Relaxed structures from a DFT study of interstitial H in HfO2 (Pca21)

They can include metastable forms and reference structures, such as a clean host or a free molecule. Learned potentials proposed many of the starting structures, and made any amorphous part.

A periodic cell (HHf48O96, net moment 1 μB), relaxed in HSE06:
145
Lattice="-5.2461 -10.0602 5.0588 -5.2461 5.0301 -10.1176 5.2461 -5.0301 -10.1176" pbc="T T T"
Hf -0.156 -1.167 -17.704
O -1.407 -4.795 -16.456
O -1.365 0.246 -16.452
O -0.69 -2.128 -15.877
Hf -2.461 -6.151 -15.157
Hf 0.181 -3.84 -15.174
H -2.871 -3.437 -15.224
Hf -2.388 -1.025 -15.153
O -3.947 -5.396 -13.852
O -1.181 -4.877 -13.908
O -3.825 -0.17 -13.9
O -1.201 0.232 -13.908
O -1.916 -7.206 -13.358
O -4.57 -2.885 -13.366
O 0.71 -2.861 -13.359
O -1.91 -2.143 -13.391
O -4.578 -7.964 -13.302
Hf -2.813 -3.888 -12.724
Hf -2.787 -8.888 -12.645
Hf -5.434 -6.232 -12.616
Hf -0.16 -6.215 -12.638
Hf 2.458 -3.858 -12.645
Hf -0.175 -1.18 -12.639
Hf -2.795 1.2 -12.619
O -4.004 -10.258 -11.377
O -1.394 -9.867 -11.379
O -4.022 -5.222 -11.369
O 1.229 -5.226 -11.385
O -1.395 -4.835 -11.396
O 3.847 -4.834 -11.383
O -4.037 -0.174 -11.381
O -1.413 0.188 -11.382
O -3.34 -2.841 -10.869
O -3.306 -7.888 -10.826
O -5.94 -7.181 -10.778
O -0.694 -7.194 -10.825
O 1.916 -2.87 -10.834
O -5.953 -2.17 -10.837
O -0.698 -2.163 -10.832
O -3.328 2.177 -10.823
Hf -2.443 -11.231 -10.111
Hf -5.03 -8.866 -10.115
Hf 0.169 -8.891 -10.124
Hf -2.443 -6.18 -10.124
Hf 2.8 -6.201 -10.12
Hf -5.058 -3.857 -10.124
Hf 0.162 -3.866 -10.127
Hf -2.46 -1.186 -10.122
Hf -5.073 1.18 -10.114
O 1.401 -5.227 -8.856
O 4.021 -4.851 -8.858
O -1.214 -4.84 -8.854
O -3.841 -0.188 -8.855
O -6.466 0.187 -8.869
O -1.22 0.194 -8.852
O -3.83 -10.244 -8.847
O -1.206 -9.869 -8.845
O -3.83 -5.212 -8.849
O -6.456 -4.827 -8.849
O -1.911 -12.226 -8.298
O -4.528 -7.882 -8.295
O 0.725 -7.898 -8.306
O -7.172 -7.175 -8.277
O -1.906 -7.196 -8.3
O 3.347 -7.204 -8.319
O -4.533 -2.856 -8.307
O 0.7 -2.867 -8.306
O -7.166 -2.155 -8.306
O -1.919 -2.17 -8.309
O -4.541 2.165 -8.296
Hf 2.476 -8.916 -7.677
Hf -0.169 -11.231 -7.57
Hf -2.787 -8.882 -7.577
Hf -5.411 -6.191 -7.586
Hf -0.166 -6.215 -7.586
Hf -2.787 -3.858 -7.58
Hf 2.442 -3.855 -7.601
Hf -8.039 -3.838 -7.571
Hf -5.413 -1.177 -7.581
Hf -0.175 -1.173 -7.589
Hf -2.79 1.171 -7.588
O -4.036 -10.247 -6.32
O 1.224 -10.189 -6.329
O -1.42 -9.889 -6.316
O -9.269 -5.208 -6.317
O -4.025 -5.215 -6.323
O 1.244 -5.224 -6.318
O -1.391 -4.852 -6.323
O -6.646 -4.827 -6.319
O -4.031 -0.184 -6.323
O -1.406 0.188 -6.323
O -0.703 -12.221 -5.76
O -3.317 -7.896 -5.765
O 1.986 -7.814 -5.824
O -5.945 -7.196 -5.776
O -0.671 -7.225 -5.774
O -3.326 -2.857 -5.777
O 1.929 -2.864 -5.771
O -8.585 -2.833 -5.766
O -5.957 -2.152 -5.78
O -0.704 -2.172 -5.779
O -3.318 2.167 -5.768
Hf -2.471 -11.241 -5.056
Hf -5.081 -8.888 -5.055
Hf -7.687 -6.194 -5.055
Hf -2.439 -6.211 -5.052
Hf -5.075 -3.845 -5.059
Hf 0.176 -3.848 -5.054
Hf -2.451 -1.17 -5.054
Hf 0.177 -13.909 -5.041
Hf 0.13 -8.935 -4.994
O -3.855 -10.259 -3.791
O -1.26 -9.875 -3.783
O -9.078 -5.233 -3.796
O -3.828 -5.22 -3.803
O -6.454 -4.843 -3.795
O -1.201 -4.846 -3.796
O -3.827 -0.183 -3.797
O -1.212 0.191 -3.794
O -1.928 -12.235 -3.245
O -4.541 -7.895 -3.247
O -7.162 -7.198 -3.245
O -1.919 -7.199 -3.241
O -4.533 -2.867 -3.249
O 0.707 -2.848 -3.249
O -1.913 -2.167 -3.246
Hf -2.803 -8.894 -2.525
Hf -5.412 -6.205 -2.53
Hf -0.163 -6.207 -2.52
Hf -2.785 -3.86 -2.531
Hf -0.165 -1.161 -2.523
O -4.034 -10.253 -1.26
O -1.41 -9.872 -1.261
O -4.024 -5.222 -1.276
O -1.403 -4.845 -1.272
O -3.33 -7.898 -0.718
O -5.946 -7.197 -0.718
O -3.318 -2.873 -0.711
O -0.7 -2.166 -0.724
Hf -2.452 -11.225 0.019
Hf -5.076 -8.885 0.007
Hf -2.449 -6.219 -0.017
O -3.841 -5.238 1.244
O -3.835 -10.235 1.272
O -4.543 -7.886 1.818

A periodic cell (HHf48O96, charge -1), relaxed in HSE06:
145
Lattice="-5.2461 -10.0602 5.0588 -5.2461 5.0301 -10.1176 5.2461 -5.0301 -10.1176" pbc="T T T"
Hf -0.189 -1.138 -17.796
O -1.418 -4.859 -16.439
O -1.406 0.19 -16.433
O -0.699 -2.173 -15.906
Hf -2.454 -6.221 -15.169
Hf 0.167 -3.842 -15.185
Hf -2.433 -1.177 -15.186
O -3.832 -5.222 -13.91
O -1.211 -4.837 -13.915
O -3.821 -0.198 -13.912
O -1.212 0.189 -13.907
O -4.537 -7.875 -13.356
O -1.903 -7.195 -13.367
O -4.538 -2.875 -13.355
O 0.713 -2.864 -13.364
O -1.909 -2.173 -13.367
Hf -2.789 -3.862 -12.652
Hf -2.798 1.173 -12.654
Hf -2.778 -8.865 -12.622
Hf -5.42 -6.206 -12.642
Hf -0.151 -6.19 -12.645
Hf 2.453 -3.874 -12.644
Hf -0.169 -1.18 -12.641
O -4.028 -10.255 -11.401
O -1.405 -9.865 -11.373
O -4.021 -5.225 -11.378
O 1.229 -5.205 -11.408
O 3.881 -4.893 -11.386
O -1.402 -4.838 -11.382
O -4.052 -0.165 -11.383
O -1.42 0.189 -11.386
O -3.328 -7.894 -10.819
O -5.941 -7.197 -10.821
O -0.715 -7.194 -10.836
O -3.327 -2.859 -10.844
O 1.928 -2.864 -10.838
O -5.951 -2.204 -10.816
O -0.698 -2.171 -10.835
O -3.374 2.194 -10.829
Hf -2.457 -11.235 -10.121
Hf -5.079 -8.907 -10.127
Hf 0.16 -8.878 -10.094
Hf -2.449 -6.201 -10.112
Hf -5.073 -3.869 -10.112
Hf 0.186 -3.882 -10.128
Hf -2.453 -1.178 -10.119
Hf -5.088 1.185 -10.118
Hf 2.933 -6.223 -10.041
H -5.598 3.743 -9.615
O -3.842 -10.253 -8.859
O 1.391 -5.247 -8.869
O -1.221 -4.836 -8.852
O -3.845 -0.205 -8.867
O -1.219 0.196 -8.868
O -1.229 -9.879 -8.843
O -3.837 -5.228 -8.839
O -6.459 -4.845 -8.846
O 3.918 -4.611 -8.783
O -6.477 0.203 -8.849
O -1.921 -12.234 -8.3
O -4.545 -7.898 -8.298
O 0.674 -7.923 -8.254
O -7.16 -7.195 -8.297
O -1.919 -7.2 -8.308
O -4.543 -2.866 -8.31
O 0.699 -2.855 -8.332
O -7.167 -2.176 -8.284
O -1.925 -2.163 -8.314
O -4.542 2.13 -8.278
O 3.277 -7.178 -8.228
Hf -0.183 -11.248 -7.575
Hf -2.797 -8.887 -7.584
Hf 2.432 -8.908 -7.563
Hf -5.413 -6.205 -7.578
Hf -0.169 -6.204 -7.587
Hf -8.045 -3.872 -7.577
Hf -2.795 -3.855 -7.585
Hf 2.42 -3.834 -7.579
Hf -5.419 -1.176 -7.589
Hf -0.169 -1.168 -7.606
Hf -2.799 1.187 -7.601
O 1.207 -10.259 -6.313
O -4.034 -10.244 -6.327
O -1.413 -9.881 -6.316
O -9.28 -5.262 -6.343
O -4.034 -5.217 -6.301
O 1.211 -5.214 -6.327
O -6.652 -4.838 -6.314
O -1.416 -4.841 -6.315
O -4.04 -0.177 -6.345
O -1.394 0.205 -6.348
O -0.707 -12.255 -5.76
O -3.327 -7.878 -5.777
O 1.92 -7.903 -5.754
O -5.966 -7.204 -5.779
O -0.702 -7.192 -5.766
O -8.585 -2.879 -5.777
O 1.919 -2.856 -5.764
O -3.339 -2.841 -5.815
O -5.942 -2.171 -5.762
O -0.7 -2.17 -5.826
O -3.308 2.155 -5.767
Hf -5.071 -8.88 -5.061
Hf 0.168 -8.881 -5.052
Hf -7.688 -6.194 -5.051
Hf 0.167 -3.855 -5.059
Hf -2.46 -1.154 -5.113
Hf 0.167 -13.971 -5.045
Hf -2.447 -11.244 -5.044
Hf -2.451 -6.188 -5.027
Hf -5.041 -3.844 -5.019
O -3.846 -10.232 -3.81
O -1.21 -9.858 -3.795
O -9.03 -5.155 -3.786
O -3.781 -5.174 -3.754
O -6.425 -4.84 -3.785
O -1.173 -4.84 -3.769
O -3.832 -0.185 -3.817
O -1.22 0.202 -3.813
O -1.92 -2.167 -3.406
O -4.533 -7.872 -3.259
O -1.907 -7.214 -3.25
O 0.746 -2.843 -3.31
O -1.964 -12.144 -3.187
O -7.16 -7.185 -3.244
O -4.508 -2.845 -3.21
Hf -0.186 -1.192 -2.593
Hf -2.788 -8.897 -2.535
Hf -5.383 -6.177 -2.514
Hf -0.172 -6.222 -2.513
Hf -2.7 -3.76 -2.421
O -4.029 -10.25 -1.281
O -1.406 -9.868 -1.258
O -1.443 -4.968 -1.252
O -4.039 -5.192 -1.235
O -0.925 -2.496 -1.126
O -3.336 -7.894 -0.737
O -5.941 -7.187 -0.715
O -3.357 -2.833 -0.635
Hf -2.446 -11.239 0.001
Hf -5.076 -8.883 -0.012
Hf -2.475 -6.229 0.022
O -3.835 -10.24 1.242
O -3.853 -5.236 1.284
O -4.539 -7.894 1.804

A periodic cell (HHf48O96, charge +1), relaxed in HSE06:
145
Lattice="-5.2461 -10.0602 5.0588 -5.2461 5.0301 -10.1176 5.2461 -5.0301 -10.1176" pbc="T T T"
Hf -0.172 -1.178 -17.694
O -1.45 -4.795 -16.434
O -1.372 0.24 -16.44
O -0.726 -2.147 -15.861
O -3.236 -2.894 -15.803
H -2.508 -3.447 -15.484
Hf -2.462 -6.223 -15.167
Hf 0.196 -3.844 -15.165
Hf -2.403 -1.019 -15.132
O -3.848 -5.209 -13.922
O -1.234 -4.814 -13.921
O -3.835 -0.163 -13.89
O -1.212 0.219 -13.904
O -4.543 -7.893 -13.358
O -1.925 -7.191 -13.367
O -4.556 -2.868 -13.361
O 0.706 -2.859 -13.355
O -1.93 -2.15 -13.368
Hf -2.794 -8.891 -12.646
Hf -5.419 -6.215 -12.626
Hf -0.179 -6.194 -12.649
Hf 2.451 -3.862 -12.638
Hf -2.806 -3.842 -12.625
Hf -0.173 -1.176 -12.631
Hf -2.803 1.205 -12.611
O -4.02 -10.25 -11.38
O -1.407 -9.864 -11.376
O -4.031 -5.216 -11.383
O 1.214 -5.226 -11.382
O -1.41 -4.837 -11.383
O 3.836 -4.837 -11.374
O -4.039 -0.183 -11.373
O -1.414 0.191 -11.379
O -3.321 -7.885 -10.838
O -5.944 -7.18 -10.815
O -0.703 -7.19 -10.833
O -3.337 -2.857 -10.828
O 1.911 -2.872 -10.827
O -5.957 -2.173 -10.835
O -0.711 -2.17 -10.833
O -3.338 2.176 -10.818
Hf -2.452 -11.228 -10.107
Hf -5.045 -8.863 -10.114
Hf 0.152 -8.89 -10.126
Hf -2.451 -6.195 -10.11
Hf 2.789 -6.207 -10.111
Hf -5.084 -3.862 -10.112
Hf 0.162 -3.862 -10.115
Hf -2.459 -1.168 -10.108
Hf -5.081 1.177 -10.113
O -3.843 -5.213 -8.853
O -6.471 -4.835 -8.851
O -1.224 -4.838 -8.854
O -6.48 0.184 -8.862
O -1.225 0.193 -8.851
O -3.843 -10.243 -8.848
O -1.218 -9.869 -8.842
O 1.394 -5.226 -8.849
O 4.021 -4.853 -8.846
O -3.852 -0.189 -8.848
O -1.925 -12.227 -8.296
O -4.534 -7.88 -8.3
O 0.717 -7.906 -8.28
O -7.172 -7.184 -8.292
O -1.909 -7.199 -8.301
O 3.321 -7.208 -8.294
O -4.549 -2.859 -8.298
O 0.7 -2.867 -8.299
O -7.175 -2.159 -8.302
O -1.925 -2.167 -8.302
O -4.555 2.163 -8.293
Hf 2.453 -8.946 -7.706
Hf -0.182 -11.243 -7.577
Hf -2.799 -8.885 -7.579
Hf -5.42 -6.193 -7.581
Hf -0.172 -6.203 -7.593
Hf -8.048 -3.857 -7.588
Hf -2.796 -3.857 -7.581
Hf 2.444 -3.854 -7.593
Hf -5.419 -1.182 -7.581
Hf -0.181 -1.174 -7.582
Hf -2.798 1.174 -7.585
O -4.04 -10.249 -6.318
O 1.201 -10.199 -6.341
O -1.431 -9.881 -6.308
O 1.252 -5.26 -6.307
O -9.277 -5.217 -6.32
O -4.026 -5.218 -6.323
O -1.391 -4.851 -6.326
O -6.651 -4.826 -6.319
O -4.043 -0.184 -6.321
O -1.417 0.186 -6.32
O -0.708 -12.223 -5.763
O -3.317 -7.893 -5.767
O -5.955 -7.195 -5.776
O -0.651 -7.212 -5.772
O -8.589 -2.855 -5.78
O -3.332 -2.862 -5.774
O 1.921 -2.878 -5.768
O -0.709 -2.172 -5.769
O -5.954 -2.148 -5.769
O -3.331 2.175 -5.773
Hf -5.082 -8.883 -5.052
Hf -7.697 -6.191 -5.052
Hf -2.446 -6.203 -5.05
Hf -5.074 -3.854 -5.053
Hf -2.458 -1.177 -5.05
Hf 0.161 -13.922 -5.05
Hf -2.476 -11.25 -5.049
Hf 0.089 -8.934 -5.023
Hf 0.168 -3.853 -5.049
O -3.851 -10.254 -3.79
O -1.236 -9.888 -3.781
O -9.092 -5.219 -3.792
O -3.836 -5.217 -3.803
O -6.466 -4.837 -3.79
O -1.212 -4.847 -3.794
O -3.849 -0.185 -3.794
O -1.227 0.19 -3.789
O -1.918 -7.209 -3.251
O -1.922 -12.235 -3.237
O -4.548 -7.892 -3.245
O -7.174 -7.195 -3.245
O -4.548 -2.858 -3.239
O 0.695 -2.853 -3.242
O -1.927 -2.165 -3.239
Hf -2.811 -8.892 -2.52
Hf -5.423 -6.207 -2.526
Hf -0.17 -6.206 -2.521
Hf -2.798 -3.857 -2.522
Hf -0.178 -1.167 -2.521
O -4.04 -10.257 -1.261
O -1.416 -9.87 -1.262
O -4.038 -5.219 -1.278
O -1.413 -4.847 -1.267
O -3.341 -7.902 -0.721
O -5.957 -7.197 -0.715
O -3.327 -2.88 -0.69
O -0.712 -2.167 -0.713
Hf -2.461 -11.232 0.008
Hf -5.09 -8.891 0.007
Hf -2.457 -6.227 -0.022
O -3.858 -5.249 1.229
O -3.848 -10.247 1.265
O -4.552 -7.895 1.816

A periodic cell (HHf48O96, net moment 1 μB), relaxed in HSE06:
145
Lattice="-5.2461 -10.0602 5.0588 -5.2461 5.0301 -10.1176 5.2461 -5.0301 -10.1176" pbc="T T T"
Hf -0.181 -1.151 -17.767
O -1.415 -4.848 -16.44
O -1.404 0.193 -16.439
O -0.709 -2.175 -15.918
Hf -2.458 -6.205 -15.172
Hf 0.167 -3.843 -15.179
Hf -2.442 -1.172 -15.184
O -3.838 -5.214 -13.914
O -1.214 -4.837 -13.914
O -3.836 -0.189 -13.912
O -1.216 0.192 -13.913
O -4.541 -7.877 -13.361
O -1.913 -7.191 -13.365
O -4.539 -2.863 -13.361
O 0.707 -2.861 -13.362
O -1.913 -2.168 -13.369
Hf -2.783 -8.872 -12.631
Hf -5.419 -6.197 -12.643
Hf -0.167 -6.197 -12.647
Hf -2.79 -3.856 -12.647
Hf 2.453 -3.853 -12.64
Hf -0.168 -1.169 -12.649
Hf -2.79 1.175 -12.646
O -4.028 -10.253 -11.395
O -1.4 -9.865 -11.38
O -4.027 -5.219 -11.382
O 1.213 -5.212 -11.377
O 3.844 -4.876 -11.38
O -1.405 -4.838 -11.383
O -4.015 -0.212 -11.385
O -1.402 0.191 -11.385
O -3.327 -7.891 -10.825
O -5.947 -7.193 -10.828
O -0.705 -7.196 -10.835
O -3.321 -2.869 -10.829
O 1.922 -2.866 -10.826
O -5.944 -2.164 -10.828
O -0.7 -2.166 -10.839
O -3.329 2.155 -10.817
Hf -2.456 -11.229 -10.12
Hf -5.077 -8.896 -10.126
Hf 0.172 -8.882 -10.11
Hf -2.453 -6.199 -10.113
Hf 2.766 -6.177 -10.089
Hf -5.074 -3.857 -10.113
Hf 0.164 -3.854 -10.112
Hf -2.437 -1.184 -10.116
Hf -5.045 1.098 -10.103
H -5.474 3.587 -9.814
O -3.841 -10.249 -8.859
O -1.216 -9.87 -8.854
O -3.842 -5.222 -8.851
O -6.463 -4.841 -8.851
O -1.224 -4.837 -8.852
O -3.835 -0.211 -8.853
O -1.217 0.191 -8.854
O 1.382 -5.219 -8.85
O 3.955 -4.713 -8.82
O -6.46 0.184 -8.846
O -1.921 -12.225 -8.302
O -4.546 -7.896 -8.302
O 0.698 -7.892 -8.3
O -7.168 -7.194 -8.299
O -1.921 -7.196 -8.303
O 3.298 -7.176 -8.302
O -4.545 -2.867 -8.299
O 0.697 -2.854 -8.307
O -7.167 -2.172 -8.302
O -1.916 -2.169 -8.304
O -4.541 2.134 -8.287
Hf -0.175 -11.235 -7.583
Hf -2.796 -8.886 -7.587
Hf 2.45 -8.883 -7.578
Hf -5.416 -6.206 -7.585
Hf -0.177 -6.201 -7.58
Hf -8.042 -3.857 -7.58
Hf -2.797 -3.857 -7.584
Hf 2.441 -3.834 -7.574
Hf -5.42 -1.183 -7.571
Hf -0.172 -1.166 -7.582
Hf -2.795 1.179 -7.581
O -4.028 -10.25 -6.326
O 1.212 -10.248 -6.324
O -1.408 -9.872 -6.323
O -9.282 -5.238 -6.328
O -4.032 -5.22 -6.32
O 1.214 -5.212 -6.323
O -6.656 -4.841 -6.32
O -1.411 -4.839 -6.321
O -4.034 -0.188 -6.322
O -1.405 0.191 -6.325
O -0.71 -12.238 -5.772
O -3.327 -7.891 -5.776
O 1.915 -7.89 -5.776
O -5.952 -7.196 -5.772
O -0.705 -7.194 -5.77
O -8.582 -2.863 -5.78
O -3.329 -2.857 -5.779
O 1.917 -2.855 -5.757
O -5.954 -2.172 -5.771
O -0.702 -2.162 -5.772
O -3.316 2.161 -5.764
Hf -2.453 -11.232 -5.05
Hf -5.074 -8.887 -5.057
Hf 0.17 -8.885 -5.057
Hf -7.693 -6.206 -5.052
Hf -2.454 -6.202 -5.053
Hf -5.072 -3.858 -5.051
Hf 0.171 -3.856 -5.051
Hf -2.458 -1.169 -5.06
Hf 0.168 -13.929 -5.046
O -3.845 -10.241 -3.799
O -1.216 -9.858 -3.797
O -9.05 -5.174 -3.787
O -3.829 -5.211 -3.789
O -6.447 -4.842 -3.792
O -1.213 -4.839 -3.79
O -3.836 -0.187 -3.789
O -1.218 0.203 -3.801
O -1.912 -2.164 -3.259
O -1.944 -12.178 -3.212
O -4.54 -7.886 -3.248
O -7.165 -7.192 -3.239
O -1.918 -7.196 -3.243
O -4.534 -2.857 -3.243
O 0.711 -2.861 -3.247
Hf -0.162 -1.158 -2.572
Hf -2.793 -8.888 -2.53
Hf -5.409 -6.197 -2.524
Hf -0.171 -6.21 -2.533
Hf -2.785 -3.846 -2.519
O -4.027 -10.243 -1.269
O -1.403 -9.858 -1.262
O -4.023 -5.208 -1.261
O -1.397 -4.848 -1.26
O -0.717 -2.249 -0.79
O -3.327 -7.886 -0.721
O -5.947 -7.19 -0.717
O -3.323 -2.841 -0.712
Hf -2.444 -11.229 0.001
Hf -5.075 -8.876 -0.005
Hf -2.453 -6.205 0.007
O -3.842 -10.247 1.258
O -3.836 -5.216 1.267
O -4.543 -7.892 1.809
